Relaxed surfaces of Ca5MgO6 (C2/m)

Miller indices refer to the conventional cell with roughly a = 5.8 Å, b = 10.0 Å, c = 5.8 Å, beta = 109.4°. A slab's termination, or an adsorbate's site, needn't be the most stable one. Unless it was free, the lattice is the bulk crystal's, which may come from another functional.

A (131) slab with H2O added as an adsorbate (20 Ca, 2 H, 4 Mg and 25 O atoms), relaxed in r2SCAN with the first 12 atoms held:
51
Lattice="7.4466 0 0 2.9662 8.9364 0 0 0 22.256" pbc="T T F"
O 0.772 2.25 6.344
Ca 5.935 3.014 6.342
Ca 1.531 4.498 6.317
Ca 7.397 7.441 6.345
Ca 2.961 8.903 6.338
Ca 2.993 1.49 6.351
O 3.75 3.844 6.387
O 6.598 5.259 6.406
O 2.335 6.657 6.384
O 5.163 8.087 6.386
O 5.198 0.744 6.471
Mg 4.461 5.961 6.573
Mg 5.22 0.755 8.62
O 7.349 0.037 8.678
O 3.066 1.456 8.651
Ca 8.17 2.245 8.698
O 5.919 2.888 8.678
Ca 3.708 3.722 8.718
Ca 6.71 5.207 8.719
O 4.475 5.969 8.664
Ca 9.66 6.703 8.718
O 7.46 7.547 8.681
Ca 5.208 8.205 8.694
O 8.917 4.473 8.759
O 5.212 0.754 11.038
Ca 2.982 1.513 11.028
Ca 5.981 2.992 11.048
Ca 7.44 7.446 11.032
Ca 10.367 8.931 11.039
O 8.209 2.298 11.052
O 3.671 3.757 11.08
Mg 8.912 4.502 11.115
O 6.779 5.199 11.085
Ca 4.448 5.951 11.094
O 9.625 6.622 11.108
O 5.167 8.199 11.097
O 1.516 4.425 13.168
Mg 5.088 8.25 13.166
Ca 5.194 0.815 13.42
O 2.942 1.412 13.36
Ca 0.779 2.222 13.389
O 5.937 2.978 13.417
Ca 3.691 3.729 13.388
O 4.508 6.052 13.401
O 7.115 7.65 13.352
O 3.051 8.889 13.358
Ca 6.735 5.177 13.55
Ca 2.322 6.64 13.575
H 7.405 7.309 14.258
O 8.107 6.348 15.248
H 7.947 6.557 16.167

A (131) slab with H2O added as an adsorbate (20 Ca, 2 H, 4 Mg and 25 O atoms), relaxed in r2SCAN with the first 12 atoms held:
51
Lattice="7.4466 0 0 2.9662 8.9364 0 0 0 22.256" pbc="T T F"
O 0.772 2.25 6.344
Ca 5.935 3.014 6.342
Ca 1.531 4.498 6.317
Ca 7.397 7.441 6.345
Ca 2.961 8.903 6.338
Ca 2.993 1.49 6.351
O 3.75 3.844 6.387
O 6.598 5.259 6.406
O 2.335 6.657 6.384
O 5.163 8.087 6.386
O 5.198 0.744 6.471
Mg 4.461 5.961 6.573
Mg 5.212 0.746 8.63
O 3.058 1.456 8.649
O 7.362 0.037 8.676
Ca 8.167 2.25 8.691
O 5.915 2.888 8.676
Ca 3.707 3.725 8.714
Ca 6.712 5.211 8.719
O 4.477 5.97 8.668
Ca 9.655 6.704 8.717
O 7.459 7.546 8.681
Ca 5.214 8.202 8.697
O 8.917 4.471 8.755
Ca 7.406 0.013 11.02
O 5.21 0.746 10.998
Ca 2.986 1.514 11.017
Ca 5.959 2.97 11.042
O 8.214 2.329 11.056
O 3.631 3.759 11.081
Mg 1.485 4.471 11.102
O 6.769 5.186 11.075
Ca 4.444 5.954 11.098
O 2.199 6.608 11.081
Ca 7.439 7.449 11.08
O 5.172 8.205 11.153
Mg 5.055 8.464 13.239
O 2.942 1.397 13.339
O 1.481 4.453 13.256
O 3.047 8.925 13.32
Ca 5.197 0.72 13.435
Ca 8.181 2.25 13.399
O 5.935 2.947 13.39
Ca 3.689 3.688 13.409
Ca 6.715 5.201 13.401
O 4.449 5.886 13.409
Ca 2.266 6.683 13.422
O 7.507 7.442 13.415
H 5.031 6.793 14.678
H 6.441 7.517 14.653
O 5.523 7.574 15.087

A (131) slab with H2O added as an adsorbate (20 Ca, 2 H, 4 Mg and 25 O atoms), relaxed in r2SCAN with the first 12 atoms held:
51
Lattice="7.4466 0 0 2.9662 8.9364 0 0 0 22.256" pbc="T T F"
O 0.772 2.25 6.344
Ca 5.935 3.014 6.342
Ca 1.531 4.498 6.317
Ca 7.397 7.441 6.345
Ca 2.961 8.903 6.338
Ca 2.993 1.49 6.351
O 3.75 3.844 6.387
O 6.598 5.259 6.406
O 2.335 6.657 6.384
O 5.163 8.087 6.386
O 5.198 0.744 6.471
Mg 4.461 5.961 6.573
Mg 5.222 0.75 8.634
O 7.356 0.035 8.679
O 3.061 1.462 8.654
Ca 8.161 2.243 8.701
O 5.913 2.89 8.678
Ca 3.707 3.718 8.714
Ca 6.713 5.206 8.717
O 4.473 5.969 8.666
Ca 9.655 6.709 8.712
O 7.464 7.544 8.669
Ca 5.218 8.21 8.695
O 8.921 4.468 8.768
O 5.212 0.752 11.006
Ca 2.987 1.523 11.028
Ca 4.433 5.955 11.045
Ca 7.458 7.447 11.049
Ca 10.382 8.932 11.045
O 8.205 2.298 11.055
Ca 5.944 2.979 11.062
O 3.636 3.775 11.115
Mg 1.51 4.464 11.096
O 6.731 5.197 11.06
O 2.208 6.608 11.095
O 5.191 8.207 11.097
O 8.893 4.432 13.15
Mg 5.218 8.317 13.163
Ca 5.188 0.716 13.436
O 2.93 1.362 13.379
Ca 8.164 2.204 13.387
O 5.898 2.985 13.411
Ca 6.775 5.21 13.377
O 4.653 6.293 13.35
O 7.398 7.491 13.378
O 3.05 8.9 13.355
Ca 9.64 6.686 13.527
Ca 3.608 3.64 13.558
H 4.338 6.006 14.262
O 3.342 5.291 15.234
H 3.472 5.382 16.178

A (131) slab with H2O added as an adsorbate (20 Ca, 2 H, 4 Mg and 25 O atoms), relaxed in r2SCAN with the first 12 atoms held:
51
Lattice="7.4466 0 0 2.9662 8.9364 0 0 0 22.256" pbc="T T F"
O 0.772 2.25 6.344
Ca 5.935 3.014 6.342
Ca 1.531 4.498 6.317
Ca 7.397 7.441 6.345
Ca 2.961 8.903 6.338
Ca 2.993 1.49 6.351
O 3.75 3.844 6.387
O 6.598 5.259 6.406
O 2.335 6.657 6.384
O 5.163 8.087 6.386
O 5.198 0.744 6.471
Mg 4.461 5.961 6.573
Mg 5.219 0.755 8.62
O 7.349 0.037 8.678
O 3.066 1.455 8.651
Ca 8.17 2.245 8.698
O 5.919 2.887 8.678
Ca 3.707 3.722 8.719
Ca 6.709 5.207 8.719
O 4.475 5.969 8.664
Ca 9.66 6.703 8.718
O 7.46 7.547 8.681
Ca 5.207 8.205 8.694
O 8.917 4.472 8.758
O 5.212 0.752 11.04
Ca 2.982 1.512 11.028
Ca 5.981 2.991 11.049
Ca 7.44 7.445 11.031
Ca 10.367 8.93 11.039
O 0.762 2.298 11.052
O 3.67 3.756 11.079
Mg 8.911 4.502 11.115
O 6.779 5.199 11.086
Ca 4.446 5.951 11.096
O 9.624 6.621 11.108
O 5.169 8.197 11.098
O 1.515 4.424 13.168
Mg 5.085 8.248 13.166
Ca 5.195 0.815 13.421
O 2.943 1.411 13.359
Ca 0.779 2.22 13.387
O 5.937 2.977 13.418
Ca 3.691 3.729 13.386
O 4.507 6.053 13.401
O 7.117 7.644 13.353
O 3.051 8.889 13.357
Ca 6.736 5.179 13.553
Ca 2.317 6.641 13.575
H 7.391 7.323 14.272
O 8.107 6.367 15.255
H 8 6.497 16.196

A (131) slab with NH3 added as an adsorbate (20 Ca, 3 H, 4 Mg, 1 N and 24 O atoms), relaxed in r2SCAN with the first 12 atoms held:
52
Lattice="7.4466 0 0 2.9662 8.9364 0 0 0 22.256" pbc="T T F"
O 0.772 2.25 6.344
Ca 5.935 3.014 6.342
Ca 1.531 4.498 6.317
Ca 7.397 7.441 6.345
Ca 2.961 8.903 6.338
Ca 2.993 1.49 6.351
O 3.75 3.844 6.387
O 6.598 5.259 6.406
O 2.335 6.657 6.384
O 5.163 8.087 6.386
O 5.198 0.744 6.471
Mg 4.461 5.961 6.573
Mg 5.219 0.753 8.634
O 7.357 0.04 8.68
O 3.057 1.459 8.655
Ca 8.167 2.25 8.697
O 5.915 2.89 8.683
Ca 3.705 3.72 8.719
Ca 6.711 5.206 8.717
O 4.474 5.966 8.665
Ca 9.658 6.706 8.711
O 7.462 7.544 8.668
Ca 5.213 8.204 8.692
O 8.919 4.47 8.757
Ca 7.421 0.019 11.034
O 5.213 0.753 10.999
Ca 2.981 1.506 11.037
Ca 7.443 7.455 11.035
O 8.213 2.33 11.071
Ca 5.953 2.976 11.063
O 3.627 3.763 11.11
Mg 1.485 4.461 11.118
O 6.764 5.186 11.07
Ca 4.437 5.949 11.081
O 9.641 6.616 11.083
O 5.179 8.195 11.092
Mg 5.193 8.207 13.18
O 8.929 4.477 13.263
O 3.034 8.909 13.346
Ca 5.164 0.717 13.432
O 2.928 1.354 13.37
Ca 0.738 2.205 13.406
O 5.922 2.973 13.422
Ca 6.712 5.255 13.388
O 4.52 6.153 13.406
Ca 2.245 6.721 13.395
O 7.35 7.495 13.367
Ca 3.661 3.673 13.479
H 4.425 5.423 15.207
N 4.201 4.623 15.828
H 5.069 4.183 16.111
H 3.75 4.972 16.665

A (131) slab with NH3 added as an adsorbate (20 Ca, 3 H, 4 Mg, 1 N and 24 O atoms), relaxed in r2SCAN with the first 12 atoms held:
52
Lattice="7.4466 0 0 2.9662 8.9364 0 0 0 22.256" pbc="T T F"
O 0.772 2.25 6.344
Ca 5.935 3.014 6.342
Ca 1.531 4.498 6.317
Ca 7.397 7.441 6.345
Ca 2.961 8.903 6.338
Ca 2.993 1.49 6.351
O 3.75 3.844 6.387
O 6.598 5.259 6.406
O 2.335 6.657 6.384
O 5.163 8.087 6.386
O 5.198 0.744 6.471
Mg 4.461 5.961 6.573
Mg 5.217 0.751 8.644
O 7.361 0.039 8.68
O 3.055 1.46 8.658
Ca 8.169 2.249 8.696
O 5.917 2.894 8.68
Ca 3.704 3.717 8.715
Ca 6.712 5.208 8.716
O 4.473 5.966 8.661
Ca 9.653 6.709 8.711
O 7.46 7.543 8.671
Ca 5.214 8.207 8.691
O 8.918 4.471 8.758
Ca 7.414 0.021 11.036
O 5.214 0.753 10.98
Ca 2.988 1.502 11.049
O 8.218 2.334 11.073
Ca 5.96 2.969 11.054
O 3.626 3.763 11.1
Mg 8.911 4.471 11.11
O 6.772 5.185 11.071
Ca 4.436 5.953 11.058
O 9.634 6.615 11.088
Ca 7.442 7.462 11.053
O 5.176 8.194 11.095
Mg 5.164 8.194 13.168
O 1.487 4.48 13.286
O 3.067 8.895 13.341
O 2.922 1.383 13.395
Ca 0.745 2.217 13.405
O 5.915 2.984 13.401
Ca 3.692 3.738 13.398
Ca 6.686 5.248 13.403
O 4.48 6.073 13.369
Ca 2.251 6.717 13.404
O 7.301 7.491 13.398
Ca 5.185 0.742 13.516
H 7.171 8.249 15.529
H 3.495 0.768 15.646
N 4.34 0.257 15.894
H 4.431 0.225 16.9

A (131) slab (20 Ca, 4 Mg and 24 O atoms), relaxed in r2SCAN with the first 12 atoms held:
48
Lattice="7.4466 0 0 2.9662 8.9364 0 0 0 22.256" pbc="T T F"
O 0.772 2.25 6.344
Ca 5.935 3.014 6.342
Ca 1.531 4.498 6.317
Ca 7.397 7.441 6.345
Ca 2.961 8.903 6.338
Ca 2.993 1.49 6.351
O 3.75 3.844 6.387
O 6.598 5.259 6.406
O 2.335 6.657 6.384
O 5.163 8.087 6.386
O 5.198 0.744 6.471
Mg 4.461 5.961 6.573
Mg 5.219 0.751 8.636
O 7.358 0.04 8.682
O 3.057 1.459 8.656
Ca 8.168 2.249 8.697
O 5.916 2.89 8.682
Ca 3.705 3.718 8.717
Ca 6.713 5.206 8.716
O 4.475 5.966 8.661
Ca 9.656 6.707 8.712
O 7.462 7.544 8.669
Ca 5.214 8.205 8.692
O 8.918 4.47 8.754
Ca 7.42 0.016 11.04
O 5.214 0.752 11.001
Ca 2.982 1.503 11.04
Ca 7.443 7.452 11.044
O 8.217 2.332 11.074
Ca 5.965 2.973 11.06
O 3.627 3.763 11.102
Mg 8.917 4.47 11.122
O 6.773 5.182 11.075
Ca 4.439 5.953 11.065
O 9.637 6.614 11.086
O 5.178 8.194 11.095
Mg 5.188 8.191 13.183
O 1.49 4.478 13.286
O 3.051 8.902 13.35
Ca 5.156 0.723 13.44
O 2.936 1.38 13.372
Ca 0.75 2.207 13.415
O 5.914 2.973 13.415
Ca 3.692 3.729 13.405
Ca 6.691 5.256 13.419
O 4.493 6.083 13.371
Ca 2.253 6.718 13.411
O 7.324 7.501 13.372
